Relaxed structures from a DFT study of the reaction B-N + H2 → B-H + H-N of one molecule with one B-N bond in amorphous sp²-bonded BN

They can include metastable forms, forms that only their symmetry keeps from distorting, and reference structures, such as a clean host or a free molecule. Many lattices were held, and may come from another functional. Learned potentials proposed many of the starting structures, and made any amorphous part.

A cell of the film with the gas or its products, at a minimum along the reaction's path (66 B, 2 H and 66 N atoms), relaxed in r2SCAN+rVV10:
134
Lattice="10.9926 0.2315 -0.1493 0.2331 10.9581 -0.2662 -0.1488 -0.2657 10.8609" pbc="T T T"
N 9.004 0.731 -0.125
N 10.736 7.41 -0.028
B 9.381 7.867 0.02
B 8.119 1.823 0.169
N 8.135 7.104 0.168
B 8.93 10.466 0.325
B 0.171 5.773 0.436
B 3.061 3.238 0.728
B 5.239 8.57 0.69
N 3.824 8.811 0.668
B 3.064 0.82 0.815
N 3.915 2.045 0.835
N 7.821 4.588 0.768
B 8.043 6 1.104
N 7.89 2.151 1.53
N 3.302 4.34 1.611
B 6.758 10.461 1.639
N 8.209 10.676 1.61
B 5.054 1.987 1.748
N 0.906 5.547 1.686
B 3.159 9.566 1.716
B 7.929 3.542 1.825
B 2.374 5.439 1.844
N 6.145 9.094 1.752
H 0.255 2.731 1.926
N 3.152 0.027 2.018
N 5.592 0.612 1.961
H 0.076 2.009 2.014
N 2.917 6.625 2.432
B 8.145 1.078 2.48
B 4.498 4.263 2.477
N 8.403 6.246 2.496
B 4.336 0.443 2.748
N 2.312 9.014 2.701
N 5.16 2.994 2.806
B 1.977 7.649 2.824
B 4.261 6.684 2.906
B 9.13 5.084 3.017
N 4.996 5.465 3.035
B 0.353 6.026 3.034
B 6.145 8.472 3.044
N 8.489 3.823 3.107
N 10.455 5.28 3.475
N 4.857 7.875 3.481
B 7.644 6.812 3.575
N 0.839 7.24 3.638
N 8.571 1.393 3.836
B 9.037 2.787 3.94
N 7.352 8.259 3.875
B 2.298 9.667 3.986
N 4.474 1.05 4.069
B 5.12 2.359 4.176
B 5.577 5.515 4.385
N 3.66 9.909 4.515
N 6.912 5.873 4.578
B 4.215 8.505 4.61
N 1.06 9.531 4.74
B 4.662 10.914 4.702
B 10.465 4.647 4.776
B 0.581 8.165 4.779
N 10.06 3.221 4.881
B 8.954 0.655 5.069
B 7.728 8.169 5.28
N 10.366 0.836 5.526
N 5.427 2.937 5.505
N 4.617 5.312 5.517
N 8.679 7.057 5.538
B 10.742 2.242 5.691
B 7.805 5.874 5.679
B 0.698 10.631 5.659
N 5.715 10.814 5.72
B 10.051 6.887 5.808
N 4.1 7.815 5.844
N 8.324 10.941 5.771
N 10.5 5.488 5.927
N 11.009 7.977 5.909
B 7.008 10.24 5.883
B 4.574 3.998 6.074
B 3.929 6.382 6.175
N 7.102 8.855 6.38
N 8.145 4.969 6.725
B 5.861 2.308 6.789
N 0.818 2.409 6.757
B 9.576 4.808 6.837
N 1.422 -0.024 6.957
B 4.45 8.637 6.981
B 4.63 0.122 7.194
N 3.724 3.706 7.247
B 2.522 9.856 7.203
B 8.848 10.895 7.165
N 3.01 6.113 7.291
B 0.623 8.04 7.326
N 3.971 10 7.305
B 1.573 1.334 7.375
N 2.004 8.525 7.44
N 4.815 1.509 7.556
N 7 2.803 7.581
B 0.597 3.573 7.644
B 2.8 4.718 7.718
B 6.694 8.206 7.665
B 3.676 2.35 7.826
N 10.195 4.022 7.843
B 7.67 4.096 7.774
N 5.316 7.945 7.934
N 9.141 9.664 7.891
B 2.714 7.369 8.027
N 8.78 1.078 8.318
N 2.519 1.684 8.43
N 1.571 4.315 8.429
N 10.933 8.14 8.498
B 10.467 9.573 8.468
B 7.737 2.031 8.611
N 7.54 7.923 8.793
B 8.574 8.867 8.978
N 8.242 4.516 9.116
B 9.739 4.527 9.112
N 11.049 10.727 9.069
B 4.78 7.622 9.233
N 3.33 7.528 9.332
B 9.528 0.498 9.481
B 2.128 1.653 9.796
B 1.163 3.958 9.798
N 7.507 2.411 9.993
N 10.811 4.707 10.12
B 7.037 7.398 10.098
B 0.36 7.87 10.063
B 1.249 10.253 10.057
B 7.711 3.813 10.273
N 5.634 7.593 10.4
B 2.798 8.279 10.445
N 9.042 8.992 10.409
N 1.958 2.958 10.521
N 1.424 8.839 10.47
N 1.946 0.4 10.606

A cell of the film with the gas or its products, at a minimum along the reaction's path (66 B, 2 H and 66 N atoms), relaxed in r2SCAN+rVV10:
134
Lattice="10.9926 0.2315 -0.1493 0.2331 10.9581 -0.2662 -0.1488 -0.2657 10.8609" pbc="T T T"
N 9.016 0.753 -0.13
B 9.326 7.864 -0.052
N 8.068 7.11 0.047
N 10.68 7.4 -0.048
B 8.086 1.825 0.126
B 8.907 10.48 0.295
B 0.133 5.762 0.421
B 5.213 8.576 0.636
B 3.066 3.221 0.735
N 7.722 4.597 0.689
N 3.792 8.802 0.692
B 3.063 0.813 0.886
N 3.912 2.016 0.903
B 7.941 6.015 0.999
N 7.786 2.163 1.476
N 3.281 4.343 1.604
N 6.198 9.05 1.637
N 8.167 10.702 1.567
N 0.892 5.582 1.672
B 3.074 9.581 1.709
B 6.73 10.445 1.663
B 7.833 3.562 1.754
B 2.356 5.451 1.848
B 4.991 1.909 1.887
N 3.136 0.015 2.083
N 5.545 0.538 2.237
B 8.074 1.112 2.437
N 8.267 6.276 2.401
B 4.47 4.244 2.471
N 2.915 6.625 2.463
N 2.122 9.04 2.631
N 5.125 2.999 2.833
B 9.027 5.137 2.93
B 4.275 6.628 2.868
B 1.981 7.654 2.881
B 6.199 8.447 2.915
B 4.277 0.272 3.034
N 8.419 3.861 3.019
N 4.989 5.418 3.042
B 0.321 6.052 3.01
H 0.87 0.128 3.229
N 4.94 7.802 3.339
B 1.275 9.972 3.347
N 10.331 5.386 3.416
B 7.579 6.835 3.52
N 0.862 7.202 3.695
N 8.529 1.45 3.78
N 7.357 8.289 3.84
B 8.986 2.849 3.866
N 4.345 1.245 4.25
B 5.024 2.515 4.233
N 4.451 9.995 4.245
B 5.572 5.522 4.387
H 3.452 10.213 4.364
B 4.471 8.506 4.46
N 6.906 5.924 4.565
N 0.762 9.543 4.613
B 10.368 4.74 4.713
N 10.007 3.312 4.796
B 0.559 8.129 4.809
B 8.979 0.737 4.996
B 4.823 0.252 5.09
B 7.678 8.262 5.254
N 10.371 0.973 5.417
N 4.601 5.392 5.525
B 0.603 10.699 5.543
B 10.732 2.363 5.597
N 5.393 3.039 5.554
B 7.764 5.949 5.7
N 8.606 7.172 5.655
N 4.063 7.91 5.686
N 8.464 10.947 5.721
N 10.413 5.538 5.885
B 9.987 6.947 5.857
B 7.123 10.416 5.941
N 11.019 7.968 5.955
B 4.564 4.085 6.129
B 3.86 6.474 6.09
N 5.784 0.419 6.204
N 6.951 9.021 6.295
B 5.846 2.137 6.705
N 0.8 2.506 6.677
N 8.087 4.976 6.691
N 1.381 0.027 6.806
B 9.515 4.828 6.801
B 4.432 8.724 6.824
B 2.503 9.941 7.068
N 3.985 10.114 7.064
B 8.96 10.909 7.13
N 2.941 6.225 7.223
B 4.605 0.31 7.27
B 1.507 1.391 7.287
N 3.656 3.82 7.266
B 0.635 8.075 7.334
N 2.015 8.631 7.387
N 7.044 2.721 7.5
B 0.571 3.647 7.608
B 6.593 8.342 7.613
N 4.688 1.665 7.655
B 7.626 4.039 7.708
B 2.738 4.83 7.697
N 10.17 4.065 7.803
N 9.183 9.656 7.836
B 3.551 2.479 7.854
N 5.221 8.038 7.853
B 2.682 7.456 7.987
N 8.862 1.077 8.301
N 2.386 1.724 8.399
N 1.527 4.392 8.427
B 7.782 2.014 8.548
N 10.968 8.148 8.507
B 10.49 9.573 8.474
N 7.457 8.046 8.721
B 8.551 8.919 8.921
N 8.21 4.486 9.063
B 9.7 4.518 9.084
N 11.067 10.73 9.078
B 4.704 7.686 9.161
N 3.267 7.572 9.309
B 9.567 0.523 9.488
B 2.082 1.644 9.794
B 1.147 3.964 9.793
N 7.495 2.385 9.928
B 6.971 7.453 10.007
N 10.773 4.681 10.118
B 0.34 7.873 10.082
B 1.253 10.254 10.084
B 7.658 3.795 10.204
N 5.57 7.63 10.311
N 9.016 9.006 10.36
N 1.967 2.956 10.511
B 2.761 8.278 10.465
N 1.393 8.841 10.512
N 1.96 0.392 10.631

A cell of the film after the reaction (66 B, 2 H and 66 N atoms), relaxed in r2SCAN+rVV10:
134
Lattice="10.9926 0.2315 -0.1493 0.2331 10.9581 -0.2662 -0.1488 -0.2657 10.8609" pbc="T T T"
N 10.696 7.414 -0.055
B 9.355 7.894 -0.033
B 8.198 1.858 0.116
N 8.094 7.154 0.101
B 11.095 6.003 0.254
B 8.991 10.509 0.278
B 3.004 3.279 0.685
N 7.78 4.622 0.699
B 5.219 8.655 0.666
N 3.795 8.852 0.686
B 3.094 0.862 0.807
N 3.897 2.109 0.762
B 7.966 6.042 1.035
N 7.963 2.201 1.469
B 6.805 10.54 1.544
N 3.245 4.386 1.566
N 8.26 10.721 1.555
B 5.05 2.062 1.659
N 0.859 5.577 1.654
N 6.143 9.2 1.704
B 3.124 9.647 1.703
N 5.672 0.719 1.802
B 7.918 3.588 1.764
B 2.324 5.498 1.804
N 3.279 0.079 2.025
B 8.181 1.131 2.424
N 8.257 6.297 2.443
N 2.885 6.689 2.381
B 4.417 4.282 2.45
N 2.161 9.128 2.625
B 4.514 0.473 2.692
N 5.102 3.027 2.754
B 1.965 7.725 2.821
B 4.229 6.682 2.852
B 9.025 5.165 2.977
B 0.312 6.071 2.987
B 6.127 8.543 2.977
N 8.415 3.887 3.07
N 4.913 5.454 3.051
N 10.344 5.4 3.431
N 4.868 7.86 3.368
B 1.397 10.049 3.436
H 1.157 0.258 3.454
B 7.528 6.858 3.538
N 0.844 7.256 3.625
N 8.55 1.456 3.79
H 3.799 10.063 3.762
B 9 2.858 3.888
N 7.3 8.311 3.865
N 4.795 1.028 4.03
B 5.168 2.42 4.134
B 5.517 5.512 4.391
N 4.42 9.881 4.544
N 6.84 5.94 4.568
B 4.455 8.434 4.61
N 0.77 9.551 4.615
B 10.39 4.735 4.722
N 10.038 3.302 4.8
B 0.538 8.143 4.772
B 8.98 0.721 5.004
B 4.914 0.091 5.053
B 7.655 8.251 5.27
N 10.367 0.949 5.439
N 5.324 2.916 5.508
N 4.572 5.299 5.529
B 10.735 2.335 5.607
N 8.584 7.143 5.627
B 0.611 10.68 5.569
B 7.726 5.93 5.683
N 8.453 10.927 5.715
B 9.967 6.93 5.839
N 4.11 7.785 5.806
N 10.394 5.526 5.898
N 11.005 7.95 5.916
B 7.122 10.385 5.979
B 4.515 3.981 6.088
B 3.88 6.376 6.166
N 5.762 0.357 6.273
N 6.967 8.991 6.341
B 5.805 2.042 6.693
N 0.785 2.463 6.701
N 8.052 4.935 6.65
N 1.389 -0.015 6.835
B 9.48 4.795 6.781
B 4.443 8.649 6.925
B 2.513 9.885 7.094
B 8.962 10.896 7.117
N 3.609 3.742 7.237
N 3.984 10.033 7.19
B 4.593 0.236 7.321
B 1.492 1.348 7.315
N 2.955 6.15 7.289
B 0.638 8.028 7.301
N 2.017 8.561 7.383
N 7.004 2.693 7.501
B 0.533 3.605 7.615
N 4.652 1.608 7.664
B 7.573 4.023 7.691
B 2.714 4.76 7.71
B 6.624 8.314 7.658
N 10.124 4.031 7.794
N 9.2 9.643 7.819
B 3.521 2.423 7.855
N 5.268 7.978 7.923
B 2.693 7.405 8.019
N 8.864 1.069 8.279
N 2.36 1.699 8.428
N 1.484 4.355 8.423
B 10.512 9.558 8.433
B 7.785 2.011 8.539
N 10.97 8.124 8.482
N 7.489 8.055 8.768
B 8.586 8.927 8.931
N 8.152 4.525 9.037
B 9.646 4.537 9.055
B 4.735 7.667 9.224
N 0.103 10.485 9.177
N 3.291 7.556 9.338
B 9.607 0.524 9.445
B 2.025 1.659 9.805
B 1.067 3.97 9.783
N 7.558 2.405 9.93
N 10.707 4.707 10.095
B 6.998 7.489 10.062
B 0.348 7.868 10.054
B 1.253 10.248 10.068
B 7.677 3.82 10.205
N 5.598 7.67 10.38
N 9.067 9.029 10.358
N 1.86 2.97 10.517
B 2.768 8.286 10.467
N 1.398 8.837 10.489
N 1.926 0.407 10.644
N 8.954 0.507 10.708

A cell of the film with the gas or its products, at a minimum along the reaction's path (66 B, 2 H and 66 N atoms), relaxed in r2SCAN+rVV10:
134
Lattice="10.9552 0.1116 -0.0539 0.1115 10.958 -0.0725 -0.0525 -0.0723 10.4392" pbc="T T T"
B 2.25 9.914 -0.037
B 9.692 10.385 0.024
N 8.114 5.573 0.162
B 8.702 6.982 0.218
N 9.944 0.866 0.291
B 3.925 1.906 0.294
H 1.827 3.925 0.281
B 4.778 6.761 0.256
B 5.755 0.161 0.429
N 3.305 6.943 0.363
N 10.161 7.155 0.478
B 0.382 0.633 0.587
N 6.688 3.516 0.588
B 6.791 5.039 0.582
N 5.618 5.853 1.08
B 10.874 8.252 1.085
N 10.135 9.553 1.196
N 7.713 1.312 1.333
N 2.664 10.086 1.338
B 9.167 1.291 1.409
B 2.458 6.958 1.497
N 3.295 1.639 1.585
B 7.381 2.759 1.598
N 1.305 7.997 1.572
B 2.358 0.58 1.72
N 5.905 10.918 1.84
N 0.949 0.955 1.851
B 7.224 0.145 2.059
B 1.855 9.26 2.183
B 5.238 5.721 2.519
B 9.586 9.738 2.528
N 2.936 6.218 2.623
N 9.677 1.531 2.732
B 3.134 2.525 2.716
N 8.158 10.121 2.677
N 2.239 3.707 2.842
B 3.171 4.798 2.787
B 0.145 1.48 2.89
N 7.939 3.237 2.858
N 4.565 4.506 2.993
B 5.299 10.273 2.973
B 7.409 9.052 3.308
N 5.784 6.711 3.46
N 6.002 9.148 3.509
B 8.626 2.161 3.586
N 1.738 9.617 3.607
N 8.065 7.839 3.731
B 5.17 7.997 3.703
N 10.246 9.079 3.69
N 4.089 10.718 3.738
B 1.19 3.542 3.809
B 7.207 6.654 3.756
B 2.822 7.06 3.807
N 4.008 2.316 3.861
B 4.922 3.445 3.882
B 7.315 4.097 3.86
B 3.205 9.577 3.937
N 0.673 2.186 4.03
B 9.506 7.88 3.985
N 3.745 8.205 3.963
N 7.824 5.412 4.152
B 4.423 1.059 4.358
N 10.108 6.631 4.438
B 0.608 9.172 4.379
N 6.209 3.375 4.514
B 0.5 6.028 4.464
N 1.705 6.862 4.601
N 0.619 4.582 4.653
N 8.085 1.786 4.923
B 6.618 2.073 4.979
B 8.926 5.882 4.996
N 5.569 1.098 5.33
B 0.126 1.876 5.291
N 10.259 0.852 5.672
N 0.829 8.794 5.815
B 8.838 1.047 5.948
B 1.651 7.609 5.853
B 0.359 4.181 6.006
N 0.442 2.807 6.318
N 8.815 6.029 6.394
B 5.176 1.117 6.728
H 2.516 4.054 6.698
B 10.822 0.306 6.879
B 10.812 8.871 6.874
N 3.365 4.54 6.961
B 10.16 6.32 6.952
N 2.148 6.95 7.049
N 0.046 5.008 7.15
B 3.315 5.998 7.119
N 8.314 0.666 7.316
N 4.278 2.143 7.317
B 4.476 3.644 7.259
N 10.3 10.074 7.368
B 8.014 5.693 7.535
N 4.565 6.57 7.476
N 10.66 7.525 7.451
B 0.777 2.332 7.596
N 5.775 4.295 7.581
N 5.89 0.282 7.71
N 0.788 0.917 7.738
B 5.733 5.752 7.652
N 4.683 9.152 7.944
B 7.065 1.117 7.982
B 1.061 6.972 7.994
B 9.096 10.567 8.018
N 6.948 6.519 8.052
B 7.005 3.676 8.177
N 8.207 4.43 8.301
B 4.775 7.767 8.316
N 3.017 0.156 8.438
B 3.549 1.554 8.42
B 0.134 4.416 8.447
B 5.693 10.139 8.431
B 3.461 9.707 8.475
N 6.905 2.335 8.738
N 0.978 3.264 8.671
B 1.58 0.307 8.753
B 6.708 7.178 9.322
N 1.21 6.707 9.402
N 2.608 8.889 9.364
N 8.792 9.982 9.354
B 8.886 4.862 9.55
N 10.304 5.131 9.468
N 3.101 2.368 9.609
N 5.314 7.383 9.615
B 1.932 3.189 9.741
B 2.388 7.501 9.815
B 7.591 9.29 9.846
N 6.317 10.058 9.817
B 6.213 2.381 10.012
B 10.921 6.313 10.007
N 1.266 10.845 9.958
N 7.711 7.866 10.163
N 5.197 1.388 10.38

A cell of the film after the reaction (66 B, 2 H and 66 N atoms), relaxed in r2SCAN+rVV10:
134
Lattice="10.9552 0.1116 -0.0539 0.1115 10.958 -0.0725 -0.0525 -0.0723 10.4392" pbc="T T T"
B 2.251 9.912 -0.04
B 9.706 10.378 0.019
N 8.098 5.576 0.174
B 4.783 6.76 0.236
B 8.7 6.98 0.221
N 9.946 0.86 0.295
B 3.917 1.91 0.302
H 1.81 3.912 0.29
N 3.306 6.949 0.343
B 5.753 0.16 0.425
N 10.166 7.147 0.482
B 0.384 0.631 0.592
N 6.665 3.524 0.598
B 6.762 5.055 0.605
N 5.587 5.871 1.088
B 10.892 8.233 1.089
N 10.164 9.543 1.189
N 7.711 1.319 1.327
N 2.661 10.081 1.337
B 9.165 1.298 1.406
B 2.518 6.978 1.5
N 3.29 1.651 1.598
B 7.368 2.765 1.599
N 1.326 7.963 1.597
B 2.361 0.58 1.732
N 5.909 10.913 1.835
N 0.95 0.953 1.856
B 7.231 0.145 2.047
B 1.863 9.25 2.19
B 5.098 5.804 2.534
B 9.598 9.729 2.512
N 3.155 6.263 2.62
N 9.676 1.547 2.727
B 3.131 2.544 2.727
N 8.172 10.12 2.658
N 2.229 3.737 2.85
B 3.192 4.795 2.817
B 0.144 1.486 2.889
N 7.923 3.237 2.861
N 4.571 4.497 3.017
B 5.307 10.294 2.984
B 7.421 9.067 3.316
N 5.764 6.751 3.477
B 8.621 2.165 3.584
N 6.021 9.191 3.552
N 1.738 9.621 3.607
N 8.063 7.841 3.726
B 5.188 8.041 3.747
N 10.25 9.068 3.676
N 4.08 10.738 3.73
B 1.185 3.547 3.82
B 7.186 6.662 3.751
B 2.886 7.078 3.816
N 3.996 2.327 3.879
B 4.927 3.445 3.902
B 7.3 4.103 3.858
N 0.676 2.188 4.03
B 9.503 7.872 3.971
N 3.761 8.242 4.014
B 3.202 9.599 3.95
N 7.809 5.42 4.139
B 4.415 1.07 4.366
B 0.502 6.02 4.446
N 10.11 6.623 4.421
B 0.606 9.162 4.368
N 6.212 3.374 4.535
N 1.722 6.851 4.542
N 0.618 4.58 4.669
N 8.085 1.78 4.922
B 6.619 2.07 4.987
B 8.919 5.879 4.982
N 5.565 1.097 5.334
B 0.127 1.872 5.29
N 10.261 0.844 5.664
B 1.65 7.586 5.817
N 0.824 8.766 5.796
B 8.839 1.044 5.946
B 0.352 4.174 6.018
N 0.438 2.799 6.322
N 8.812 6.012 6.382
B 5.178 1.115 6.732
H 2.519 4.042 6.687
B 10.821 0.294 6.87
B 10.151 6.304 6.95
B 10.809 8.854 6.858
N 3.367 4.53 6.953
N 2.135 6.923 7.016
B 3.314 5.987 7.102
N 0.035 4.994 7.163
N 8.32 0.667 7.318
N 4.279 2.14 7.324
B 4.477 3.639 7.261
N 10.654 7.511 7.439
N 10.298 10.059 7.352
B 8.012 5.686 7.528
N 4.56 6.569 7.46
B 0.767 2.32 7.6
N 5.773 4.294 7.585
B 5.73 5.751 7.646
N 5.896 0.282 7.711
N 0.782 0.904 7.735
N 4.68 9.155 7.939
B 7.07 1.119 7.988
N 6.949 6.518 8.038
B 1.055 6.951 7.973
B 9.101 10.561 8.013
B 7.001 3.676 8.185
N 8.202 4.431 8.308
B 4.775 7.767 8.3
N 3.014 0.156 8.439
B 3.548 1.553 8.427
B 5.695 10.138 8.429
B 0.117 4.4 8.458
B 3.458 9.707 8.47
N 6.903 2.335 8.747
N 0.962 3.248 8.681
B 1.576 0.301 8.752
B 6.713 7.177 9.31
N 1.207 6.698 9.387
N 2.599 8.886 9.355
N 8.8 9.98 9.351
N 10.294 5.122 9.479
N 3.094 2.366 9.615
B 8.872 4.863 9.562
N 5.319 7.384 9.597
B 1.918 3.178 9.749
B 2.377 7.498 9.799
B 7.595 9.29 9.841
N 6.32 10.058 9.814
B 6.203 2.385 10.018
B 10.919 6.304 10.004
N 1.267 10.845 9.96
N 7.716 7.865 10.153
N 5.187 1.386 10.38

A cell of the film with the gas or its products, at a minimum along the reaction's path (66 B, 2 H and 66 N atoms), relaxed in r2SCAN+rVV10:
134
Lattice="10.8452 0.2062 -0.0122 0.2051 10.6247 0.0853 -0.0116 0.0853 10.9186" pbc="T T T"
N 4.697 0.25 0.105
N 6.735 1.623 0.15
B 10.366 2.753 0.247
N 2.496 3.762 0.276
B 3.411 4.901 0.361
B 1.109 7.605 0.591
N 10.719 1.425 0.672
H 1.357 10.086 0.676
B 9.884 0.223 0.873
N 10.601 7.475 0.864
B 1.321 1.177 0.962
N 8.847 5.051 1.023
B 5.676 5.685 0.99
N 0.085 3.598 1.129
B 3.258 8.779 1.122
N 4.476 4.947 1.33
B 1.471 3.767 1.359
H 1.515 10.057 1.412
B 6.903 1.236 1.541
N 2.122 7.945 1.585
B 4.946 10.546 1.562
B 9.995 4.641 1.81
B 8.114 6.089 1.777
N 6.677 6.021 1.997
N 4.054 9.524 2.075
B 10.078 7.663 2.18
N 5.733 0.67 2.267
N 1.975 1.307 2.272
N 8.072 1.688 2.33
N 9.753 10.387 2.346
B 2.843 2.489 2.503
B 4.575 4.141 2.537
N 2.097 3.788 2.627
N 4.22 2.685 2.685
N 8.897 6.994 2.656
B 5.388 1.863 2.984
B 1.591 7.819 2.97
B 8.89 0.739 3.074
N 0.158 8.142 3.118
N 10.206 4.995 3.222
B 10.786 9.752 3.178
B 1.785 0.463 3.426
B 7.739 2.632 3.368
B 6.283 5.789 3.4
N 5.377 4.687 3.576
B 3.929 9.671 3.551
B 9.532 6.175 3.708
N 6.376 2.543 3.798
B 1.712 3.983 4.003
N 0.748 10.466 4.046
N 3.045 0.142 4.084
B 10.159 3.752 4.061
N 2.294 7.338 4.103
N 8.816 3.226 4.227
N 4.457 8.697 4.442
B 5.778 3.655 4.514
B 3.712 7.45 4.473
N 9.106 0.841 4.574
N 0.643 3.138 4.623
N 6.781 6.424 4.648
N 2.494 4.963 4.67
B 10.494 0.674 4.941
B 1.736 6.208 4.891
N 9.35 6.376 5.137
B 8.649 2.124 5.237
N 4.353 6.419 5.202
B 3.282 0.563 5.437
B 7.964 6.038 5.405
B 1.169 2.096 5.481
B 5.684 6.929 5.469
B 3.511 5.337 5.621
N 2.604 1.818 5.817
B 4.869 9.094 5.804
N 5.755 3.645 5.955
N 0.186 1.217 6.131
N 0.907 6.099 6.088
B 10.319 6.225 6.212
B 7.206 3.813 6.315
N 8.009 2.542 6.443
N 5.699 8.076 6.437
N 4.397 10.385 6.358
N 7.717 5.126 6.542
B 5.247 2.487 6.715
N 3.184 5.203 7.038
N 5.982 1.267 7.051
B 1.805 5.655 7.226
B 2.796 2.058 7.275
B 4.988 0.214 7.443
B 7.316 1.702 7.441
N 9.779 5.981 7.549
B 0.378 1.278 7.552
N 4.067 2.607 7.626
B 8.39 5.601 7.719
B 4.309 5.506 7.923
B 5.593 7.75 7.863
N 1.705 1.63 8.126
N 4.58 6.887 8.415
N 1.258 5.797 8.549
N 10.192 1.264 8.6
N 5.263 4.569 8.56
B 10.665 5.958 8.667
N 7.786 1.805 8.789
B 4.618 3.289 8.814
N 6.672 8.22 8.754
N 5.156 10.159 8.811
N 7.569 5.894 8.904
B 9.163 2.24 9.111
B 6.486 9.553 9.174
B 6.264 5.453 9.327
B 7.667 7.357 9.313
B 1.735 0.953 9.427
N 1.323 10.204 9.542
B 1.982 6.469 9.625
B 10.739 10.806 9.573
B 7.314 1.042 9.935
B 4.489 6.567 9.871
B 2.043 9.017 9.928
N 7.523 10.186 9.914
N 10.072 5.846 9.983
N 1.363 7.726 10.048
N 4.424 2.63 10.111
N 9.487 3.291 10.1
N 8.725 7.97 10.108
B 4.381 10.088 10.109
N 3.225 6.044 10.308
B 8.684 9.426 10.265
B 9.338 4.773 10.546
N 5.736 6.198 10.514
B 3.012 2.664 10.629
B 9.814 7.147 10.613
N 3.39 9.122 10.56
N 9.831 10.26 10.648
N 2.154 1.496 10.674
B 5.262 1.615 10.686

A cell of the film with the gas or its products, at a minimum along the reaction's path (66 B, 2 H and 66 N atoms), relaxed in r2SCAN+rVV10:
134
Lattice="10.8452 0.2062 -0.0122 0.2051 10.6247 0.0853 -0.0116 0.0853 10.9186" pbc="T T T"
N 4.733 0.227 0.109
N 6.738 1.637 0.135
B 10.375 2.763 0.248
N 2.483 3.668 0.299
B 3.377 4.834 0.375
B 1.066 7.658 0.607
N 10.732 1.452 0.667
B 9.915 0.242 0.815
B 1.321 0.839 0.833
N 10.563 7.5 0.88
N 8.826 5.062 1.033
B 5.646 5.667 0.997
H 1.515 10.259 1.02
N 10.906 3.83 1.116
B 3.207 8.833 1.114
N 4.451 4.914 1.341
B 1.443 3.696 1.364
B 6.927 1.259 1.519
N 2.069 8.036 1.602
B 5.034 10.498 1.552
B 9.981 4.66 1.815
B 8.088 6.093 1.783
H 2.952 0.583 1.93
N 6.647 6.024 2.001
N 4.088 9.516 2.071
N 2.145 1.175 2.192
B 10.041 7.679 2.195
N 5.781 0.65 2.264
N 8.086 1.735 2.299
N 9.733 10.409 2.292
B 2.855 2.496 2.499
B 4.596 4.112 2.535
N 2.043 3.689 2.648
N 4.234 2.66 2.674
N 8.866 6.998 2.67
B 8.887 0.765 3.027
B 5.408 1.839 2.978
B 1.557 7.863 2.983
N 10.963 8.376 3.126
B 10.757 9.782 3.119
N 10.202 5.011 3.232
B 7.737 2.648 3.355
B 6.267 5.783 3.406
B 1.782 0.388 3.453
N 5.383 4.664 3.577
B 3.957 9.623 3.551
B 9.51 6.184 3.718
N 6.379 2.523 3.801
B 1.678 3.966 4.018
N 0.721 10.512 3.999
B 10.137 3.768 4.069
N 2.272 7.349 4.1
N 8.797 3.241 4.224
N 3.226 10.68 4.184
N 4.483 8.659 4.443
N 9.086 0.848 4.537
B 5.782 3.635 4.517
B 3.697 7.43 4.466
N 0.61 3.136 4.642
N 2.461 4.966 4.645
N 6.757 6.415 4.659
B 10.461 0.681 4.924
B 1.705 6.213 4.883
N 9.324 6.38 5.146
B 8.629 2.124 5.218
N 4.327 6.393 5.193
B 3.265 0.52 5.441
B 7.942 6.034 5.416
B 1.147 2.074 5.464
B 5.657 6.903 5.482
B 3.473 5.325 5.615
N 2.593 1.793 5.769
B 4.865 9.064 5.818
N 5.752 3.63 5.955
N 0.166 1.191 6.105
N 0.882 6.104 6.086
B 10.294 6.233 6.219
B 7.202 3.805 6.317
N 8.004 2.532 6.431
N 4.393 10.364 6.356
N 5.663 8.038 6.468
N 7.701 5.119 6.552
B 5.247 2.467 6.707
N 5.982 1.251 7.048
N 3.149 5.192 7.032
B 2.782 2.053 7.231
B 1.775 5.659 7.227
B 4.977 0.208 7.445
B 7.317 1.695 7.435
B 0.357 1.284 7.525
N 4.054 2.589 7.596
N 9.754 5.994 7.557
B 8.367 5.605 7.729
B 4.272 5.493 7.925
B 5.544 7.731 7.901
N 1.688 1.635 8.065
N 4.523 6.87 8.443
N 5.235 4.559 8.548
N 10.183 1.282 8.576
N 1.232 5.807 8.551
B 10.64 5.97 8.675
N 7.786 1.82 8.779
B 4.602 3.268 8.795
N 6.619 8.213 8.792
N 5.127 10.164 8.814
N 7.539 5.897 8.91
B 9.166 2.255 9.107
B 6.458 9.558 9.186
B 1.759 0.897 9.333
B 6.234 5.442 9.327
B 7.637 7.359 9.325
N 1.307 10.168 9.416
B 10.741 10.792 9.51
B 1.943 6.458 9.652
B 7.316 1.054 9.917
B 4.436 6.525 9.894
B 2.007 9.021 9.909
N 7.515 10.198 9.891
N 10.05 5.859 9.993
N 4.421 2.604 10.088
N 9.483 3.301 10.099
N 1.342 7.722 10.075
N 8.704 7.98 10.1
B 4.346 10.1 10.108
B 8.682 9.44 10.239
N 3.173 5.999 10.343
N 5.692 6.162 10.519
N 2.205 1.388 10.568
B 2.987 2.588 10.587
B 9.326 4.776 10.554
B 9.79 7.16 10.62
N 3.348 9.15 10.56
N 9.843 10.262 10.599
B 5.267 1.605 10.674
